Relaxed structures from a DFT study of interstitial Ti in HfO2 (P21/c)

They can include metastable forms and reference structures, such as a clean host or a free molecule. Learned potentials proposed many of the starting structures, and made any amorphous part.

A periodic cell (Hf48O96Ti, charge +4), relaxed in HSE06:
145
Lattice="-4.2463 10.3485 -5.2284 4.2463 10.3485 5.2284 11.134 -5.1742 -5.2284" pbc="T T T"
Hf 7.778 7.536 -8.925
O 6.205 6.406 -7.946
O 6.649 3.896 -7.683
O 6.703 9.082 -7.73
O 8.478 1.714 -7.068
O 3.361 6.937 -7.06
O 8.515 6.861 -7.054
Hf 0.314 8.12 -7.083
Hf 5.127 7.983 -6.753
Hf 5.038 2.802 -6.701
Hf 7.351 0.17 -6.295
Hf 2.26 5.379 -6.343
Hf 7.32 5.396 -6.285
Hf 2.299 10.638 -6.31
Hf 7.333 10.558 -6.321
O 9.042 4.275 -6.081
O 9.074 -0.87 -6.037
O 3.913 4.356 -6.044
O -1.194 9.253 -5.959
O 3.964 9.505 -6.048
O 9.055 9.46 -6.031
O 10.89 1.329 -5.355
O 10.926 -3.878 -5.334
O 5.782 1.352 -5.334
O 5.73 6.513 -5.326
O 10.889 6.5 -5.344
O 0.362 6.693 -5.313
O 10.874 11.643 -5.286
O 0.641 11.679 -5.333
O 5.771 11.689 -5.347
O 1.18 9.061 -5.194
O 6.185 3.864 -5.09
Ti -1.296 7.494 -5.109
O 6.25 9.015 -5.112
O 2.832 6.064 -4.461
O 8.08 0.866 -4.422
O 8.068 6.041 -4.439
O -2.136 11.171 -4.439
O 8.058 11.203 -4.412
O 2.982 11.261 -4.435
Hf 9.799 4.96 -4.165
Hf 9.822 -0.2 -4.141
Hf 4.65 4.993 -4.11
Hf 9.741 10.087 -4.141
Hf 4.705 10.157 -4.143
Hf -0.362 10.258 -4.145
Hf 9.795 15.305 -4.144
Hf 6.918 2.405 -3.7
Hf 12.039 2.376 -3.702
Hf 6.877 7.54 -3.693
Hf 11.995 7.527 -3.687
Hf 1.816 7.616 -3.65
Hf 6.899 12.725 -3.714
Hf 1.807 12.752 -3.69
O -1.629 8.506 -3.563
O 8.686 -1.748 -3.46
Hf 11.719 12.717 -3.54
O 3.47 3.481 -3.413
O 8.63 3.478 -3.424
O 8.606 8.589 -3.423
O 3.489 8.672 -3.4
O -1.635 13.779 -3.427
O 8.646 13.78 -3.414
O 3.484 13.854 -3.384
O 0.178 6.399 -2.752
O 5.337 1.297 -2.725
O 10.466 1.261 -2.73
O 5.285 6.446 -2.713
O 10.446 6.412 -2.735
O 0.227 11.621 -2.718
O 5.317 11.627 -2.727
O 10.331 11.554 -2.659
O 5.349 16.832 -2.747
O 5.975 -1.132 -2.642
O 0.687 3.87 -2.488
O 10.955 3.914 -2.522
O 5.795 3.953 -2.495
O 0.608 9.103 -2.537
O 5.799 9.101 -2.497
O 10.931 9.081 -2.527
O 0.655 14.242 -2.509
O 5.803 14.306 -2.51
O 2.565 1.623 -1.83
O 12.783 1.697 -1.816
O 7.662 1.774 -1.817
O 2.495 6.916 -1.809
O 7.617 6.889 -1.799
O 12.761 6.882 -1.801
O 2.521 12.079 -1.802
O 7.589 12.108 -1.789
O 2.484 17.318 -1.625
Hf -0.901 2.772 -1.494
Hf 4.248 2.81 -1.543
Hf 9.389 2.821 -1.534
Hf -0.899 7.939 -1.503
Hf 4.242 7.989 -1.507
Hf 9.349 7.96 -1.539
Hf -0.932 13.119 -1.531
Hf 4.231 13.162 -1.528
Hf 1.32 0.203 -1.088
Hf 1.34 5.377 -1.082
Hf 6.454 5.395 -1.064
Hf 11.591 5.361 -1.113
Hf 1.342 10.57 -1.07
Hf 6.442 10.57 -1.097
Hf 1.233 15.61 -1.103
O 3.049 4.295 -0.809
O 8.176 4.313 -0.78
O 13.337 4.296 -0.806
O 3.051 9.484 -0.792
O 8.188 9.506 -0.836
O 3.023 14.67 -0.748
O 4.888 6.523 -0.084
O 10.042 6.499 -0.125
O 4.889 11.703 -0.094
O 0.242 3.827 0.11
O 5.365 3.846 0.117
O 10.506 3.846 0.101
O 0.234 9.005 0.089
O 5.371 9.024 0.132
O 10.504 9.01 0.059
O 0.242 14.183 0.103
O 5.362 14.235 0.119
O 0.266 19.311 0.146
O 2.07 6.036 0.792
O 12.351 6.012 0.788
O 2.065 11.218 0.812
O 7.224 11.246 0.768
O 2.036 16.449 0.835
O 7.211 6.093 0.865
Hf 8.961 10.232 0.988
Hf 3.776 4.945 1.074
Hf 8.925 4.967 1.06
Hf 3.778 10.141 1.098
Hf 3.838 15.16 1.168
Hf 11.258 7.55 1.429
Hf 5.983 7.575 1.523
Hf 6.038 12.687 1.54
O 2.639 8.613 1.819
O 7.758 8.708 1.806
O 2.589 13.802 1.843
O 4.498 6.404 2.526
O 4.454 11.588 2.527
O 4.946 9.076 2.75
Hf 3.344 7.953 3.71

A periodic cell (Hf48O96Ti, charge +3, net moment 1 μB), relaxed in HSE06:
145
Lattice="-4.2463 10.3485 -5.2284 4.2463 10.3485 5.2284 11.134 -5.1742 -5.2284" pbc="T T T"
Hf 7.775 7.54 -8.927
O 6.207 6.402 -7.949
O 6.66 3.888 -7.698
O 6.697 9.083 -7.728
O 8.515 6.862 -7.053
O 8.485 1.714 -7.038
O 3.356 6.933 -7.043
Hf 0.283 8.066 -6.991
Hf 5.119 7.979 -6.752
Hf 5.04 2.805 -6.703
Hf 7.338 0.168 -6.28
Hf 2.22 5.387 -6.323
Hf 7.324 5.389 -6.291
Hf 2.279 10.624 -6.315
Hf 7.33 10.558 -6.317
O 9.046 4.283 -6.067
O 3.962 9.506 -6.051
O 9.066 -0.872 -6.033
O 3.901 4.352 -6.045
O -1.157 9.408 -6.04
O 9.047 9.455 -6.026
O 10.919 -3.878 -5.338
O 5.771 1.346 -5.324
O 10.887 1.331 -5.343
O 5.737 6.51 -5.331
O 10.89 6.497 -5.343
O 0.382 6.649 -5.305
O 10.86 11.637 -5.291
O 0.646 11.696 -5.332
O 5.768 11.687 -5.344
Ti -1.5 7.662 -5.19
O 1.169 9.062 -5.172
O 6.191 3.86 -5.1
O 6.246 9.012 -5.112
O 8.073 0.856 -4.409
O 8.069 6.039 -4.437
O 2.849 6.059 -4.448
O -2.139 11.202 -4.441
O 2.972 11.25 -4.432
O 8.056 11.196 -4.407
Hf 9.8 4.96 -4.158
Hf 9.817 -0.205 -4.14
Hf 4.646 4.992 -4.123
Hf 4.689 10.144 -4.141
Hf 9.744 10.085 -4.139
Hf -0.367 10.27 -4.139
Hf 9.812 15.294 -4.145
Hf 6.909 2.398 -3.699
Hf 12.037 2.373 -3.699
Hf 6.878 7.539 -3.695
Hf 12.01 7.53 -3.686
Hf 1.771 7.595 -3.674
Hf 6.897 12.72 -3.708
Hf 1.807 12.753 -3.695
O 8.677 -1.753 -3.453
O -1.61 8.57 -3.52
Hf 11.764 12.671 -3.531
O 3.478 3.478 -3.425
O 8.631 3.469 -3.426
O 8.608 8.588 -3.418
O 3.479 8.655 -3.413
O -1.641 13.792 -3.422
O 3.496 13.837 -3.401
O 8.65 13.773 -3.418
O 5.355 16.81 -2.75
O 5.33 1.286 -2.72
O 10.463 1.257 -2.726
O 0.179 6.42 -2.72
O 5.293 6.44 -2.719
O 10.453 6.41 -2.729
O 10.339 11.543 -2.653
O 0.223 11.631 -2.717
O 5.318 11.616 -2.727
O 5.95 -1.164 -2.603
O 0.679 3.902 -2.502
O 5.798 3.946 -2.501
O 10.957 3.912 -2.513
O 0.633 9.117 -2.522
O 5.796 9.096 -2.5
O 10.931 9.075 -2.518
O 0.657 14.243 -2.51
O 5.805 14.295 -2.51
O 2.54 1.684 -1.829
O 12.781 1.698 -1.811
O 7.654 1.767 -1.814
O 2.494 6.91 -1.814
O 7.623 6.887 -1.8
O 12.769 6.879 -1.799
O 2.52 12.078 -1.806
O 7.592 12.103 -1.784
O 2.462 17.317 -1.698
Hf -0.897 2.79 -1.514
Hf 4.244 2.817 -1.544
Hf 9.384 2.814 -1.533
Hf -0.889 7.954 -1.503
Hf 4.229 7.982 -1.522
Hf 9.353 7.957 -1.534
Hf -0.93 13.122 -1.53
Hf 4.234 13.159 -1.529
Hf 1.326 0.236 -1.108
Hf 1.334 5.385 -1.087
Hf 6.456 5.392 -1.07
Hf 11.606 5.359 -1.104
Hf 1.345 10.571 -1.071
Hf 6.444 10.562 -1.092
Hf 1.242 15.61 -1.091
O 3.052 4.306 -0.812
O 8.184 4.312 -0.79
O 13.369 4.292 -0.797
O 3.054 9.483 -0.793
O 8.19 9.501 -0.829
O 3.023 14.667 -0.785
O 4.889 6.521 -0.094
O 10.054 6.493 -0.125
O 4.887 11.699 -0.102
O 0.239 3.828 0.107
O 10.512 3.841 0.103
O 5.367 3.852 0.115
O 0.235 9.005 0.096
O 5.373 9.022 0.122
O 10.499 9.006 0.077
O 0.233 14.174 0.102
O 5.349 14.232 0.109
O 0.36 19.273 0.121
O 2.07 6.04 0.794
O 12.361 6.003 0.803
O 7.21 6.071 0.847
O 2.067 11.212 0.814
O 7.207 11.231 0.79
O 2.028 16.389 0.848
Hf 8.941 10.199 1.024
Hf 3.777 4.951 1.074
Hf 8.93 4.962 1.061
Hf 3.787 10.137 1.094
Hf 3.805 15.241 1.132
Hf 11.239 7.541 1.454
Hf 6.002 7.569 1.512
Hf 6.024 12.715 1.526
O 2.635 8.614 1.817
O 7.779 8.654 1.799
O 2.599 13.799 1.828
O 4.483 6.405 2.519
O 4.452 11.603 2.513
O 4.945 9.091 2.732
Hf 3.36 7.941 3.697

A periodic cell (Hf48O96Ti, charge +4), relaxed in DD-r2SCAN (22% exact exchange):
145
Lattice="-4.2408 10.328 -5.2028 4.2408 10.328 5.2028 11.0645 -5.164 -5.2028" pbc="T T T"
Hf 7.713 7.524 -8.88
O 6.145 6.391 -7.901
O 6.655 9.065 -7.696
O 6.597 3.892 -7.646
O 8.407 1.724 -7.017
O 3.304 6.949 -7.005
O 8.439 6.868 -6.999
Hf 0.297 8.099 -7.048
Hf 4.992 2.794 -6.664
Hf 5.084 7.961 -6.72
Hf 7.297 0.165 -6.264
Hf 2.225 5.368 -6.313
Hf 7.265 5.38 -6.253
Hf 7.278 10.532 -6.29
Hf 2.269 10.612 -6.282
O 8.994 4.284 -6.064
O 9.03 -0.847 -6.026
O 3.893 4.371 -6.036
O 3.945 9.506 -6.04
O 9.011 9.463 -6.019
O -1.199 9.238 -5.935
O 10.852 -3.872 -5.301
O 10.818 1.327 -5.323
O 5.736 1.352 -5.304
O 5.681 6.502 -5.294
O 10.815 6.487 -5.313
O 0.349 6.673 -5.288
O 10.802 11.619 -5.256
O 0.617 11.655 -5.304
O 5.722 11.667 -5.315
O 1.164 9.036 -5.171
O 6.146 3.854 -5.068
Ti -1.306 7.479 -5.083
O 6.212 8.992 -5.093
O 8.014 0.84 -4.379
O 2.795 6.03 -4.422
O 8.002 6.005 -4.397
O -2.15 11.133 -4.4
O 2.94 11.213 -4.395
O 7.989 11.155 -4.369
Hf 9.764 -0.198 -4.119
Hf 4.615 4.984 -4.09
Hf 9.741 4.951 -4.142
Hf 4.673 10.137 -4.123
Hf 9.683 10.068 -4.118
Hf -0.374 10.237 -4.119
Hf 9.738 15.275 -4.121
Hf 6.872 2.402 -3.683
Hf 11.97 2.372 -3.684
Hf 6.832 7.527 -3.676
Hf 11.926 7.514 -3.669
Hf 1.787 12.726 -3.674
Hf 6.854 12.701 -3.695
Hf 1.798 7.6 -3.636
O 8.654 -1.773 -3.467
O -1.63 8.486 -3.542
Hf 11.648 12.692 -3.52
O 8.595 3.445 -3.426
O 3.458 3.452 -3.416
O 8.573 8.546 -3.427
O 3.48 8.63 -3.403
O -1.622 13.732 -3.426
O 8.614 13.722 -3.419
O 3.473 13.803 -3.387
O 5.298 1.286 -2.708
O 10.402 1.255 -2.712
O 0.163 6.386 -2.737
O 5.247 6.427 -2.694
O 10.384 6.396 -2.717
O 0.213 11.595 -2.699
O 5.278 11.598 -2.709
O 5.312 16.79 -2.734
O 5.945 -1.133 -2.634
O 10.269 11.527 -2.64
O 0.685 3.864 -2.48
O 5.767 3.942 -2.488
O 10.902 3.907 -2.514
O 0.606 9.084 -2.527
O 5.77 9.082 -2.49
O 10.878 9.065 -2.517
O 0.653 14.215 -2.502
O 5.776 14.276 -2.503
O 2.538 1.631 -1.806
O 12.701 1.714 -1.786
O 7.602 1.792 -1.788
O 2.465 6.918 -1.784
O 7.562 6.895 -1.772
O 12.678 6.891 -1.767
O 2.491 12.072 -1.777
O 7.529 12.107 -1.758
O 2.466 17.288 -1.618
Hf -0.898 2.763 -1.484
Hf 4.225 2.798 -1.534
Hf 9.341 2.808 -1.527
Hf -0.897 7.921 -1.492
Hf 9.302 7.938 -1.532
Hf 4.219 7.967 -1.499
Hf -0.928 13.09 -1.521
Hf 4.209 13.129 -1.521
Hf 1.31 0.197 -1.08
Hf 11.533 5.344 -1.108
Hf 1.329 5.362 -1.077
Hf 6.42 5.379 -1.061
Hf 1.332 10.544 -1.064
Hf 6.407 10.543 -1.093
Hf 1.227 15.577 -1.101
O 8.163 9.506 -0.854
O 3.046 4.303 -0.822
O 8.15 4.323 -0.796
O 13.289 4.309 -0.821
O 3.049 9.483 -0.805
O 3.019 14.655 -0.76
O 4.858 6.508 -0.079
O 9.99 6.485 -0.122
O 4.858 11.678 -0.089
O 0.249 3.816 0.106
O 5.347 3.834 0.112
O 10.463 3.833 0.096
O 0.241 8.984 0.085
O 5.354 9.001 0.125
O 10.458 8.987 0.056
O 0.25 14.151 0.101
O 5.343 14.201 0.113
O 0.275 19.266 0.143
O 2.05 6.002 0.806
O 12.274 5.968 0.81
O 2.045 11.174 0.828
O 7.177 11.199 0.781
O 2.029 16.412 0.837
O 7.168 6.06 0.873
Hf 8.922 10.211 0.984
Hf 3.764 4.937 1.07
Hf 8.889 4.957 1.054
Hf 3.767 10.121 1.094
Hf 3.827 15.132 1.16
Hf 11.208 7.534 1.419
Hf 5.961 7.558 1.514
Hf 6.013 12.662 1.531
O 2.648 8.573 1.792
O 7.738 8.672 1.783
O 2.595 13.758 1.819
O 4.478 6.389 2.519
O 4.434 11.563 2.521
O 4.938 9.059 2.733
Hf 3.342 7.932 3.693

A periodic cell (Hf48O96Ti, charge +3, net moment 1 μB), relaxed in DD-r2SCAN (22% exact exchange):
145
Lattice="-4.2408 10.328 -5.2028 4.2408 10.328 5.2028 11.0645 -5.164 -5.2028" pbc="T T T"
Hf 7.713 7.526 -8.884
O 6.149 6.387 -7.905
O 6.609 3.884 -7.663
O 6.65 9.066 -7.696
O 8.412 1.722 -6.985
O 3.303 6.944 -6.988
O 8.441 6.867 -7
Hf 0.264 8.044 -6.949
Hf 4.994 2.797 -6.664
Hf 5.077 7.959 -6.719
Hf 2.187 5.375 -6.294
Hf 7.27 5.374 -6.259
Hf 7.275 10.532 -6.286
Hf 2.25 10.598 -6.288
Hf 7.283 0.161 -6.245
O 9.02 -0.851 -6.018
O 8.997 4.291 -6.048
O 3.881 4.367 -6.038
O -1.155 9.406 -6.024
O 3.944 9.509 -6.043
O 9.001 9.455 -6.013
O 10.847 -3.874 -5.306
O 5.724 1.346 -5.292
O 10.814 1.328 -5.311
O 5.689 6.499 -5.301
O 10.817 6.485 -5.312
O 0.361 6.644 -5.28
O 10.783 11.611 -5.26
O 0.624 11.675 -5.303
O 5.721 11.665 -5.312
Ti -1.559 7.672 -5.175
O 1.159 9.044 -5.151
O 6.153 3.85 -5.079
O 6.208 8.99 -5.093
O 8.007 0.83 -4.365
O 2.81 6.026 -4.41
O 8.004 6.005 -4.395
O 7.987 11.148 -4.364
O -2.15 11.163 -4.405
O 2.931 11.204 -4.393
Hf 9.761 -0.204 -4.117
Hf 4.612 4.986 -4.104
Hf 9.744 4.952 -4.134
Hf 4.657 10.125 -4.121
Hf 9.686 10.064 -4.116
Hf -0.374 10.248 -4.115
Hf 9.756 15.266 -4.121
Hf 6.864 2.395 -3.681
Hf 11.968 2.369 -3.682
Hf 6.833 7.526 -3.677
Hf 11.942 7.517 -3.668
Hf 1.749 7.582 -3.661
Hf 1.788 12.728 -3.68
Hf 6.853 12.697 -3.69
O 8.644 -1.776 -3.457
O -1.604 8.548 -3.497
Hf 11.689 12.639 -3.503
O 3.468 3.449 -3.431
O 8.598 3.436 -3.428
O 8.575 8.544 -3.42
O 3.469 8.614 -3.417
O -1.628 13.745 -3.422
O 8.62 13.716 -3.422
O 3.485 13.788 -3.404
O 5.292 1.276 -2.703
O 10.4 1.251 -2.707
O 0.165 6.406 -2.703
O 5.256 6.422 -2.701
O 10.393 6.394 -2.709
O 0.21 11.605 -2.699
O 5.28 11.589 -2.709
O 5.319 16.77 -2.736
O 5.918 -1.166 -2.593
O 10.272 11.513 -2.63
O 0.676 3.897 -2.497
O 5.77 3.937 -2.495
O 10.907 3.906 -2.505
O 0.633 9.099 -2.513
O 5.768 9.077 -2.494
O 10.879 9.057 -2.507
O 0.654 14.214 -2.503
O 5.779 14.266 -2.503
O 2.512 1.699 -1.806
O 12.701 1.715 -1.783
O 7.596 1.786 -1.785
O 2.464 6.915 -1.79
O 7.568 6.894 -1.774
O 12.692 6.884 -1.769
O 2.491 12.072 -1.78
O 7.532 12.102 -1.753
O 2.445 17.283 -1.699
Hf -0.893 2.782 -1.506
Hf 4.223 2.807 -1.537
Hf 9.337 2.803 -1.526
Hf -0.886 7.937 -1.493
Hf 9.307 7.935 -1.525
Hf 4.205 7.961 -1.516
Hf -0.926 13.092 -1.521
Hf 4.212 13.129 -1.521
Hf 1.318 0.235 -1.106
Hf 11.552 5.342 -1.098
Hf 1.324 5.371 -1.084
Hf 6.423 5.376 -1.068
Hf 1.337 10.547 -1.066
Hf 6.409 10.535 -1.088
Hf 1.235 15.575 -1.09
O 3.051 4.315 -0.828
O 8.16 4.323 -0.807
O 13.33 4.303 -0.807
O 3.053 9.483 -0.807
O 8.164 9.501 -0.845
O 3.017 14.654 -0.796
O 4.861 6.507 -0.091
O 10.006 6.479 -0.121
O 4.858 11.678 -0.097
O 0.247 3.815 0.101
O 5.35 3.841 0.109
O 10.472 3.829 0.097
O 0.243 8.985 0.092
O 5.355 9.001 0.113
O 10.453 8.982 0.076
O 0.24 14.141 0.099
O 5.328 14.204 0.103
O 0.401 19.213 0.11
O 2.051 6.007 0.807
O 12.29 5.962 0.825
O 2.049 11.17 0.829
O 7.159 11.185 0.805
O 2.014 16.359 0.849
O 7.169 6.039 0.851
Hf 8.9 10.178 1.022
Hf 3.765 4.943 1.067
Hf 8.895 4.953 1.054
Hf 3.777 10.118 1.089
Hf 3.79 15.222 1.123
Hf 11.189 7.526 1.446
Hf 5.982 7.553 1.499
Hf 5.998 12.694 1.515
O 2.644 8.576 1.791
O 7.76 8.617 1.775
O 2.603 13.761 1.804
O 4.464 6.39 2.51
O 4.432 11.58 2.505
O 4.938 9.075 2.711
Hf 3.36 7.918 3.677

A periodic cell (Hf48O96Ti, charge +4), relaxed in r2SCAN:
145
Lattice="-4.2421 10.3633 -5.2226 4.2421 10.3633 5.2226 11.0983 -5.1817 -5.2226" pbc="T T T"
Hf 7.743 7.545 -8.916
O 6.169 6.412 -7.934
O 6.63 3.906 -7.676
O 6.685 9.097 -7.723
Hf 0.311 8.128 -7.076
O 8.441 1.729 -7.043
O 8.471 6.892 -7.023
O 3.325 6.971 -7.03
Hf 5.017 2.809 -6.691
Hf 5.108 7.993 -6.743
Hf 7.323 0.171 -6.291
Hf 2.236 5.393 -6.334
Hf 7.291 5.403 -6.279
Hf 7.303 10.574 -6.316
Hf 2.282 10.652 -6.305
O 9.058 -0.851 -6.051
O 9.022 4.298 -6.087
O 3.908 4.384 -6.06
O 3.959 9.536 -6.063
O -1.197 9.273 -5.961
O 9.038 9.495 -6.043
O 10.881 -3.883 -5.324
O 10.848 1.332 -5.346
O 5.753 1.356 -5.327
O 5.7 6.524 -5.318
O 10.845 6.511 -5.335
O 0.379 6.68 -5.316
O 0.623 11.694 -5.325
O 5.739 11.707 -5.337
O 10.832 11.66 -5.279
O 1.173 9.063 -5.186
O 6.173 3.865 -5.087
Ti -1.286 7.503 -5.098
O 6.237 9.023 -5.11
O 8.041 0.844 -4.396
O 8.03 6.027 -4.413
O 2.818 6.051 -4.434
O -2.147 11.172 -4.413
O 8.017 11.196 -4.385
O 2.955 11.251 -4.41
Hf 9.772 4.963 -4.156
Hf 9.794 -0.203 -4.134
Hf 4.636 4.995 -4.104
Hf 9.714 10.099 -4.133
Hf 4.693 10.167 -4.137
Hf -0.367 10.268 -4.134
Hf 9.768 15.323 -4.136
Hf 6.893 2.405 -3.698
Hf 12.001 2.375 -3.7
Hf 6.852 7.547 -3.692
Hf 11.957 7.536 -3.685
Hf 1.809 7.62 -3.652
Hf 6.873 12.741 -3.71
Hf 1.795 12.764 -3.688
O -1.63 8.521 -3.551
O 8.675 -1.776 -3.48
Hf 11.682 12.733 -3.539
O 3.47 3.464 -3.429
O 8.617 3.458 -3.439
O 8.595 8.578 -3.441
O 3.492 8.661 -3.417
O -1.623 13.779 -3.441
O 3.485 13.849 -3.403
O 8.635 13.773 -3.432
O 0.165 6.407 -2.752
O 5.31 1.292 -2.72
O 10.426 1.259 -2.724
O 5.26 6.448 -2.706
O 10.408 6.418 -2.729
O 0.213 11.636 -2.71
O 5.292 11.637 -2.721
O 10.295 11.566 -2.654
O 5.323 16.848 -2.748
O 5.966 -1.134 -2.64
O 0.695 3.877 -2.487
O 10.933 3.921 -2.521
O 5.788 3.956 -2.496
O 0.616 9.117 -2.533
O 5.792 9.113 -2.497
O 10.91 9.096 -2.525
O 0.662 14.264 -2.51
O 5.795 14.327 -2.509
O 2.548 1.638 -1.81
O 12.734 1.719 -1.792
O 7.625 1.796 -1.793
O 2.475 6.943 -1.787
O 7.585 6.918 -1.778
O 12.713 6.913 -1.774
O 2.502 12.112 -1.782
O 7.553 12.146 -1.764
O 2.475 17.343 -1.627
Hf -0.895 2.777 -1.489
Hf 4.239 2.812 -1.538
Hf 9.367 2.823 -1.53
Hf -0.894 7.954 -1.498
Hf 4.233 7.999 -1.503
Hf 9.328 7.971 -1.536
Hf -0.926 13.14 -1.525
Hf 4.223 13.179 -1.524
Hf 1.313 0.201 -1.086
Hf 1.332 5.386 -1.083
Hf 6.434 5.402 -1.067
Hf 11.558 5.368 -1.114
Hf 1.335 10.585 -1.07
Hf 6.422 10.583 -1.098
Hf 1.23 15.636 -1.105
O 8.18 9.537 -0.857
O 3.052 4.318 -0.828
O 8.167 4.337 -0.8
O 13.315 4.322 -0.825
O 3.056 9.515 -0.81
O 3.025 14.702 -0.765
O 4.865 6.531 -0.082
O 10.008 6.508 -0.125
O 4.866 11.717 -0.092
O 0.253 3.829 0.109
O 5.362 3.845 0.114
O 10.49 3.846 0.099
O 0.245 9.015 0.089
O 5.369 9.031 0.127
O 10.485 9.017 0.058
O 0.253 14.2 0.103
O 5.359 14.245 0.117
O 0.274 19.334 0.143
O 2.055 6.023 0.811
O 12.304 5.991 0.813
O 2.051 11.213 0.832
O 7.194 11.237 0.787
O 2.032 16.463 0.844
O 7.184 6.082 0.877
Hf 8.943 10.243 0.99
Hf 3.772 4.949 1.076
Hf 8.907 4.97 1.06
Hf 3.775 10.151 1.1
Hf 3.836 15.179 1.165
Hf 11.229 7.554 1.424
Hf 5.969 7.579 1.519
Hf 6.022 12.7 1.536
O 2.647 8.604 1.797
O 7.749 8.703 1.789
O 2.596 13.805 1.823
O 4.479 6.411 2.525
O 4.436 11.602 2.527
O 4.947 9.09 2.744
Hf 3.344 7.965 3.709

A periodic cell (Hf48O96Ti, charge +3, net moment 1 μB), relaxed in r2SCAN:
145
Lattice="-4.2421 10.3633 -5.2226 4.2421 10.3633 5.2226 11.0983 -5.1817 -5.2226" pbc="T T T"
Hf 7.741 7.549 -8.919
O 6.171 6.409 -7.937
O 6.642 3.898 -7.691
O 6.68 9.098 -7.723
O 8.449 1.73 -7.015
O 8.472 6.893 -7.023
O 3.324 6.965 -7.015
Hf 0.28 8.075 -6.984
Hf 5.023 2.811 -6.694
Hf 5.101 7.99 -6.743
Hf 7.311 0.17 -6.277
Hf 2.202 5.397 -6.317
Hf 7.295 5.397 -6.286
Hf 2.262 10.638 -6.311
Hf 7.3 10.573 -6.311
O 9.026 4.306 -6.074
O 3.898 4.379 -6.061
O 3.958 9.538 -6.065
O 9.05 -0.852 -6.046
O -1.162 9.424 -6.041
O 9.031 9.491 -6.039
O 10.875 -3.881 -5.329
O 10.844 1.335 -5.332
O 5.743 1.351 -5.317
O 5.707 6.521 -5.323
O 10.846 6.509 -5.334
O 0.383 6.648 -5.3
O 0.628 11.712 -5.325
O 5.738 11.705 -5.334
O 10.819 11.656 -5.285
Ti -1.493 7.669 -5.184
O 1.166 9.068 -5.166
O 6.18 3.862 -5.096
O 6.234 9.02 -5.11
O 8.036 0.836 -4.384
O 2.832 6.046 -4.423
O 8.031 6.026 -4.41
O -2.149 11.2 -4.417
O 2.946 11.242 -4.407
O 8.017 11.191 -4.381
Hf 9.79 -0.208 -4.132
Hf 4.634 4.995 -4.118
Hf 9.773 4.965 -4.149
Hf 9.719 10.099 -4.131
Hf 4.677 10.156 -4.135
Hf -0.369 10.28 -4.129
Hf 9.785 15.313 -4.138
Hf 6.884 2.398 -3.697
Hf 11.999 2.373 -3.697
Hf 6.854 7.547 -3.694
Hf 11.973 7.539 -3.684
Hf 1.764 7.601 -3.673
Hf 6.872 12.737 -3.705
Hf 1.796 12.767 -3.694
O 8.665 -1.779 -3.472
O -1.606 8.58 -3.514
Hf 11.73 12.69 -3.532
O 3.478 3.461 -3.442
O 8.618 3.45 -3.441
O 3.481 8.646 -3.43
O 8.597 8.578 -3.436
O -1.628 13.792 -3.437
O 3.497 13.833 -3.419
O 8.638 13.769 -3.435
O 5.304 1.283 -2.716
O 10.424 1.255 -2.719
O 0.168 6.426 -2.715
O 5.269 6.444 -2.713
O 10.415 6.417 -2.723
O 0.21 11.645 -2.71
O 5.293 11.628 -2.721
O 5.331 16.825 -2.748
O 5.943 -1.163 -2.603
O 10.303 11.557 -2.649
O 0.687 3.908 -2.501
O 10.936 3.92 -2.513
O 5.791 3.951 -2.502
O 0.64 9.13 -2.52
O 5.79 9.109 -2.501
O 10.911 9.091 -2.517
O 0.663 14.264 -2.511
O 5.799 14.315 -2.509
O 2.523 1.698 -1.808
O 12.734 1.721 -1.788
O 7.618 1.789 -1.79
O 2.475 6.938 -1.792
O 7.59 6.918 -1.779
O 12.723 6.909 -1.775
O 2.501 12.112 -1.785
O 7.558 12.14 -1.761
O 2.45 17.345 -1.697
Hf -0.892 2.795 -1.51
Hf 4.235 2.82 -1.54
Hf 9.362 2.818 -1.529
Hf -0.884 7.968 -1.496
Hf 4.221 7.994 -1.519
Hf 9.332 7.969 -1.53
Hf -0.925 13.143 -1.525
Hf 4.227 13.177 -1.525
Hf 1.318 0.234 -1.107
Hf 1.327 5.393 -1.088
Hf 6.437 5.4 -1.074
Hf 11.573 5.368 -1.105
Hf 1.339 10.587 -1.071
Hf 6.425 10.577 -1.094
Hf 1.238 15.635 -1.095
O 8.182 9.533 -0.85
O 3.056 4.329 -0.831
O 8.176 4.337 -0.811
O 13.345 4.318 -0.817
O 3.059 9.515 -0.812
O 3.027 14.705 -0.804
O 4.867 6.53 -0.094
O 10.02 6.503 -0.124
O 4.866 11.715 -0.1
O 0.251 3.831 0.105
O 10.496 3.842 0.1
O 5.365 3.852 0.111
O 0.247 9.016 0.096
O 5.37 9.031 0.116
O 10.482 9.014 0.075
O 0.245 14.192 0.101
O 5.346 14.244 0.107
O 0.363 19.301 0.118
O 2.056 6.028 0.813
O 12.317 5.988 0.825
O 2.053 11.208 0.833
O 7.178 11.224 0.808
O 7.183 6.06 0.86
O 2.026 16.406 0.855
Hf 8.924 10.21 1.025
Hf 3.773 4.954 1.074
Hf 8.913 4.965 1.061
Hf 3.784 10.148 1.095
Hf 3.805 15.261 1.131
Hf 11.211 7.547 1.449
Hf 5.987 7.575 1.505
Hf 6.009 12.728 1.522
O 2.644 8.605 1.795
O 7.771 8.649 1.779
O 2.607 13.802 1.807
O 4.466 6.412 2.517
O 4.434 11.616 2.513
O 4.946 9.105 2.725
Hf 3.36 7.954 3.695
